Relaxed crystal structures

Li3SmBi2 (P-3m1), relaxed in PBE:
{"group": "P-3m1", "cell": {"a": 4.684, "c": 7.39}, "sites": [["Li", "1a", 0, 0, 0], ["Li", "2d", "1/3", "2/3", 0.151], ["Sm", "1b", 0, 0, 0.5], ["Bi", "2d", "1/3", "2/3", 0.7512]]}

LiCaBi (F-43m), relaxed in PBE:
{"group": "F-43m", "cell": {"a": 6.84}, "sites": [["Bi", "4a", 0, 0, 0], ["Ca", "4b", 0.5, 0.5, 0.5], ["Li", "4c", 0.25, 0.25, 0.25]]}

Li4SrBi2 (R-3m), relaxed in PBE:
{"group": "R-3m", "cell": {"a": 4.825, "c": 25.801}, "sites": [["Sr", "3a", 0, 0, 0], ["Bi", "6c", 0, 0, 0.2489], ["Li", "6c", 0, 0, 0.1366], ["Li", "6c", 0, 0, 0.4304]]}

KLi2Bi (Fm-3m), relaxed in PBE:
{"group": "Fm-3m", "cell": {"a": 7.383}, "sites": [["Bi", "4a", 0, 0, 0], ["K", "4b", 0.5, 0.5, 0.5], ["Li", "8c", 0.25, 0.25, 0.25]]}

Li4MgBi2 (I212121), relaxed in PBE:
{"group": "I2_12_12_1", "cell": {"a": 6.79, "b": 6.752, "c": 13.724}, "sites": [["Bi", "4a", 0.7472, 0, 0.25], ["Bi", "4b", 0.25, -0.0065, 0], ["Mg", "4c", 0, 0.25, 0.1162], ["Li", "4c", 0, 0.25, 0.3811], ["Li", "4c", 0, 0.25, 0.6126], ["Li", "4c", 0, 0.25, 0.8889], ["Li", "4a", 0.2762, 0, 0.25]]}
